Relaxed point defects in BiSrMgSbO6 (R3)

Each is one defect in a periodic cell, named by the atoms that it adds and removes. Nearby atoms may have rearranged, and its site needn't be the most stable one. Unless it was free, the lattice is the bulk crystal's, which may come from another functional.

One interstitial H atom (Bi6HMg6O36Sb6Sr6, charge +1), loosely relaxed in r2SCAN+rVV10:
61
Lattice="5.6192 -6.4885 -4.6342 -2.8096 8.1106 -4.6342 5.6192 6.4885 4.6342" pbc="T T T"
O 4.03 2.612 -7.081
O 3.051 0.018 -6.968
Sr 2.836 4.86 -6.763
Mg 2.822 1.619 -5.602
Mg 0.066 6.362 -5.636
Mg 5.598 6.49 -5.611
O 5.203 -1.57 -4.565
O 4.456 1.122 -4.552
O 4.367 5.314 -4.566
O 1.669 6.003 -4.561
O 1.584 0.45 -4.508
O 2.461 3.283 -4.514
O 7.226 5.987 -4.509
O 5.279 8.163 -4.527
Bi 2.837 -1.579 -4.118
Bi 0.005 3.239 -4.089
Bi 5.634 3.282 -4.117
Bi 2.8 8.116 -4.126
Bi 8.19 8.082 -4.045
Sb 5.625 0 -3.415
Sb 2.822 4.897 -3.408
Sb 8.431 4.852 -3.405
Sb -0.013 9.781 -3.427
Sb 5.581 9.756 -3.394
O 1.234 8.582 -2.476
O 3.107 -3.201 -2.365
O 6.93 -1.079 -2.381
O 4.023 -0.589 -2.392
O 0.339 1.692 -2.354
O 5.877 1.674 -2.375
O 6.85 4.239 -2.374
O 1.225 4.297 -2.382
O 3.11 6.573 -2.385
O 3.982 9.172 -2.384
Sr 2.912 1.73 -2.263
O 4.149 3.873 -2.34
O 6.887 8.635 -2.341
Sr 8.403 1.625 -2.106
Sr 5.61 6.436 -2.076
Sr -0.038 6.463 -2.096
Sr 2.812 11.407 -2.111
Mg 0.004 3.23 -0.971
Mg 5.626 3.251 -0.96
Mg 2.813 8.117 -0.986
H 1.801 0.061 -0.834
O 2.446 0.041 -0.079
O 2.388 9.804 0.043
O 4.354 2.064 0.068
O 9.985 2.058 0.123
O 1.658 2.766 0.065
O 7.262 2.753 0.083
O 1.564 6.937 0.081
O 4.462 7.616 0.109
O 4.374 11.806 0.11
O 5.27 4.911 0.153
Bi 2.825 4.906 0.524
Sb 5.636 6.512 1.264
O 3.102 3.3 2.272
O 4.033 5.914 2.285
O 4.115 10.241 2.252
O 6.93 5.487 2.376

One interstitial H atom (Bi6HMg6O36Sb6Sr6, charge -1), loosely relaxed in r2SCAN+rVV10:
61
Lattice="5.6192 -6.4885 -4.6342 -2.8096 8.1106 -4.6342 5.6192 6.4885 4.6342" pbc="T T T"
Bi 2.824 1.682 -8.864
O 3.118 0.082 -7.051
O 4.037 2.662 -7.047
Sr 2.865 4.875 -6.786
Mg 2.843 1.63 -5.667
Mg 0.031 6.494 -5.679
Mg 5.637 6.494 -5.646
O 4.504 1.132 -4.596
O 2.401 3.296 -4.551
O -1.191 5.265 -4.555
O 4.372 5.307 -4.583
O 7.317 5.981 -4.616
O -0.331 8.162 -4.587
O 5.256 -1.593 -4.511
O 1.546 0.581 -4.53
O 1.614 5.926 -4.533
Bi 2.877 -1.646 -4.244
Bi 0.034 3.239 -4.186
Bi 2.82 8.115 -4.179
Bi 5.651 3.27 -4.142
Sb 5.646 0.019 -3.421
Sb 2.835 4.868 -3.397
Sb 8.462 4.887 -3.403
Sb 0.027 9.719 -3.42
Sb 5.639 9.753 -3.425
O 3.204 -3.063 -2.559
O 6.991 8.583 -2.529
O 3.928 9.178 -2.538
O 6.947 -1.087 -2.399
O 4.07 -0.51 -2.367
O 5.996 1.698 -2.42
O 4.168 3.744 -2.435
O 6.803 4.333 -2.443
O 3.186 6.58 -2.433
O 1.306 8.618 -2.385
Sr 2.779 1.631 -2.152
Sr 0.014 6.451 -2.16
O 0.269 1.467 -2.131
Sr 8.519 1.639 -2.146
O 9.606 3.916 -2.139
O 1.423 4.355 -2.146
Sr 5.666 6.514 -2.133
Sr 2.79 11.377 -2.142
H 5.641 9.81 -1.354
Mg 0.029 3.245 -1.019
Mg 5.65 3.266 -1.015
Mg 2.831 8.117 -1.018
O 8.026 0.08 0.029
O 7.333 2.801 0.016
O 5.246 4.982 -0.008
O 1.601 6.9 0.048
O 4.413 2.1 0.094
O 10.013 2.06 0.063
O 1.656 2.73 0.099
O 4.495 7.677 0.089
O 2.496 9.768 0.109
Bi 2.788 4.857 0.459
Sb 5.649 6.487 1.23
O 6.944 5.34 2.194
O 4.022 5.853 2.193
O 3.104 3.264 2.267

One interstitial H atom (Bi6HMg6O36Sb6Sr6, charge -3), loosely relaxed in r2SCAN+rVV10:
61
Lattice="5.6192 -6.4885 -4.6342 -2.8096 8.1106 -4.6342 5.6192 6.4885 4.6342" pbc="T T T"
Bi 2.814 1.67 -8.864
O 3.155 0.063 -7.091
O 3.722 2.698 -7.145
Sr 2.778 4.967 -6.825
Mg 2.78 1.595 -5.688
Mg 0.003 6.529 -5.652
Mg 5.632 6.57 -5.689
O 4.534 1.139 -4.692
Bi 5.675 3.236 -4.701
O 4.344 5.208 -4.699
O 5.261 -1.545 -4.552
O 1.578 5.784 -4.562
O 4.423 -4.402 -4.512
O 7.179 5.88 -4.55
O -0.356 8.197 -4.473
O 2.456 3.18 -4.431
Bi 2.826 -1.638 -4.258
Bi 0.072 3.29 -4.168
Bi 2.781 8.174 -4.241
Sb 5.638 0.056 -3.409
Sb 2.874 4.828 -3.374
Sb 8.429 4.851 -3.408
Sb 5.631 9.72 -3.402
Sb 0.025 9.733 -3.137
O 3.135 -3.053 -2.557
O 6.884 8.409 -2.582
O 3.915 9.178 -2.554
O 3.268 6.538 -2.484
O 1.433 8.361 -2.484
O 6.921 -1.1 -2.435
O 4.008 -0.548 -2.432
O 9.7 3.867 -2.252
O 0.413 1.593 -2.205
Sr 8.353 1.704 -2.159
O 4.08 3.901 -2.158
O 7.006 4.292 -2.204
O 1.374 4.364 -2.17
Sr 0.002 6.383 -2.185
Sr 2.88 11.42 -2.202
O 5.832 1.492 -2.112
Sr 5.677 6.328 -2.129
Sr 2.902 1.69 -1.98
H 5.778 9.798 -1.394
Mg 5.649 3.242 -1.055
Mg 2.889 8.075 -1.067
Mg 0.064 3.247 -0.995
O 8.005 0.132 -0.038
O 7.17 6.956 0.044
O 4.556 7.707 0.046
O 2.472 9.791 0.003
O 4.364 11.776 0.031
O 7.311 2.783 0.06
O 5.263 4.936 0.138
O 1.576 7.099 0.141
O 4.424 2.077 0.241
O 1.735 2.784 0.181
Bi 2.85 4.823 0.402
Sb 5.658 6.549 1.261
O 3.263 3.578 2.135
O 6.948 5.414 2.246
O 4.044 6.077 2.263

One interstitial H atom (Bi6HMg6O36Sb6Sr6, charge -2, atomic moments summing to 0.9 μB), loosely relaxed in r2SCAN+rVV10:
61
Lattice="5.6192 -6.4885 -4.6342 -2.8096 8.1106 -4.6342 5.6192 6.4885 4.6342" pbc="T T T"
Bi 2.795 1.619 -8.792
O 3.704 2.637 -7.138
O 3.135 0.044 -7.031
Sr 2.765 4.891 -6.762
H 5.608 3.286 -6.039
Mg 5.64 6.514 -5.667
Mg 2.766 1.62 -5.637
Mg -0.015 6.486 -5.626
O 5.209 -1.495 -4.635
O 4.38 5.235 -4.589
O 1.655 5.965 -4.58
O 4.408 -4.385 -4.494
O 4.439 1.195 -4.516
O 2.432 3.266 -4.504
O 7.161 5.858 -4.483
Bi 2.754 -1.644 -4.165
Bi 5.649 3.224 -4.2
Bi 2.791 8.153 -4.205
Bi 0.023 3.26 -4.138
Sb 5.609 0.008 -3.393
Sb 8.43 4.84 -3.375
Sb 2.827 4.866 -3.389
Sb 5.622 9.705 -3.395
Sb -0.003 9.752 -3.337
O 1.447 8.429 -2.508
O 6.913 -1.132 -2.439
O 3.999 -0.643 -2.414
O 0.393 1.712 -2.419
O 1.163 4.345 -2.422
O 3.181 6.507 -2.388
O 4 9.153 -2.415
O 3.078 -3.232 -2.341
O 6.799 8.574 -2.32
O 3.986 3.863 -2.16
O 5.854 1.475 -2.126
Sr 2.887 1.626 -2.079
Sr 8.356 1.643 -2.129
O 7.046 4.3 -2.104
Sr 5.639 6.397 -2.138
Sr -0.003 6.505 -2.127
Sr 2.851 11.351 -2.136
Mg 5.624 3.226 -0.997
Mg 0.015 3.272 -1.002
Mg 2.838 8.081 -1.033
O 2.321 0.06 0.032
O 8.092 0.064 0.04
O 1.703 2.868 0.019
O 4.503 7.628 0.043
O 4.413 2.023 0.094
O 7.268 2.733 0.117
O 5.237 4.897 0.136
O 7.199 6.876 0.063
O 1.491 7.105 0.12
O 2.413 9.763 0.092
O 4.334 11.8 0.07
Bi 2.84 4.838 0.404
Sb 5.627 6.512 1.231
O 3.274 3.593 2.1
O 6.924 5.386 2.242
O 4.157 10.217 2.219
O 4.077 6.071 2.322

One interstitial H atom (Bi6HMg6O36Sb6Sr6, atomic moments summing to 0.8 μB), loosely relaxed in r2SCAN+rVV10:
61
Lattice="5.6192 -6.4885 -4.6342 -2.8096 8.1106 -4.6342 5.6192 6.4885 4.6342" pbc="T T T"
O 4.021 2.677 -7.053
O 3.063 0.079 -7.013
Sr 2.754 4.881 -6.791
O 0.214 4.628 -6.646
Mg 0.095 6.384 -5.719
Mg 2.815 1.634 -5.612
Mg 5.61 6.481 -5.629
O 5.184 -1.526 -4.59
O 4.365 5.318 -4.566
O 5.329 8.191 -4.572
Bi 2.803 -1.63 -4.497
O 4.435 1.14 -4.52
O 2.42 3.292 -4.539
O -1.219 5.36 -4.461
O 1.649 6.001 -4.534
O 7.249 5.983 -4.538
O 4.372 -4.304 -4.395
O 1.636 0.44 -4.442
Bi 0.005 3.311 -4.177
Bi 2.746 8.114 -4.172
Bi 5.637 3.261 -4.136
Bi 8.215 8.073 -4.07
Sb 5.612 0.006 -3.395
Sb 2.816 4.88 -3.41
Sb 8.434 4.866 -3.397
Sb 5.581 9.737 -3.346
O 1.23 8.584 -2.488
O 6.965 -1.117 -2.436
O 0.274 1.745 -2.379
O 5.955 1.708 -2.405
O 4.137 3.831 -2.356
O 9.71 3.772 -2.362
O 1.203 4.303 -2.404
O 6.813 4.266 -2.409
O 3.092 6.535 -2.375
O 3.934 9.112 -2.437
Sr 2.875 1.661 -2.255
O 6.873 8.556 -2.346
O 4.194 -0.528 -2.182
Sr 8.437 1.628 -2.1
Sr 5.574 6.44 -2.085
Sr -0.027 6.476 -2.144
Sr 2.893 11.43 -2.102
Mg 5.626 3.233 -0.969
Mg 0.011 3.255 -0.99
Mg 2.813 8.102 -1.005
H 1.738 -0.101 -0.906
O 2.376 0.062 -0.041
O 4.35 2.028 0.021
O 4.494 7.536 0.041
O 7.296 2.738 0.075
O 1.661 2.819 0.068
O 1.553 6.934 0.075
O 2.434 9.799 0.051
O 5.426 4.867 0.239
Bi 2.828 4.925 0.526
Sb 2.786 1.673 1.189
Sb 5.657 6.529 1.303
O 3.173 3.301 2.242
O 4.005 5.934 2.25
O 6.796 5.665 2.683
